Relaxed structures from a DFT study of the aqueous cleavage of the Ta-O bond of TaO(OH)2-OTaO(OH)2 (a cluster model of Ta2O5) by OH⁻; 3 further explicit waters, hydrolysis

They can include metastable forms and fragments. Learned potentials proposed many of the starting structures.

The reactants' complex (11 H, 11 O and 2 Ta atoms, charge -1, singlet), relaxed in B3LYP-D4 in a continuum of water:
24
pbc="F F F"
O 1.295 -1.159 -3.54
Ta 0.324 -0.974 -1.819
O 1.034 -2.781 -1.336
O 0.813 1.009 -1.897
O 0.146 -0.585 0.09
Ta 0.083 0.378 1.772
O 2.005 -0.144 2.028
O -1.753 0.929 1.371
O 0.317 1.808 3.104
O -0.551 -1.004 3.003
O -3.246 -0.013 -0.741
O 0.856 2.033 0.436
O -1.379 -1.155 -2.351
H 0.849 -3.095 -0.439
H 1.171 1.382 -2.715
H -2.3 0.595 0.619
H 0.757 2.661 2.989
H 0.106 -1.556 3.453
H 2.416 -0.78 1.427
H -2.593 -0.462 -1.34
H -3.833 -0.722 -0.436
H 0.86 1.745 -0.542
H 2.243 -0.985 -3.626
H 0.381 2.876 0.49

The products' complex (11 H, 11 O and 2 Ta atoms, charge -1, singlet), relaxed in B3LYP-D4 in a continuum of water:
24
pbc="F F F"
O 1.435 -0.904 -1.465
Ta 1.103 1.011 -1.544
O 2.352 0.953 0.308
O -0.364 0.822 -2.88
O 2.374 1.824 -2.475
Ta -1.908 -0.838 0.464
O -3.378 -1.648 1.048
O -2.271 -0.603 -1.443
O -0.532 -2.231 -0.04
O -0.7 -0.666 2.099
O -2.133 1.152 0.771
O 1.908 -0.996 1.958
O 0.034 2.288 -0.54
H 2.21 0.193 0.967
H -0.162 0.375 -3.716
H -1.65 -0.105 -2.025
H -0.074 -2.678 0.687
H -0.964 -0.006 2.757
H 0.77 -1.451 -0.972
H 2.361 1.773 0.827
H -2.894 1.544 0.315
H 0.916 -0.895 2.08
H -0.73 1.94 -0.013
H 2.298 -0.852 2.833
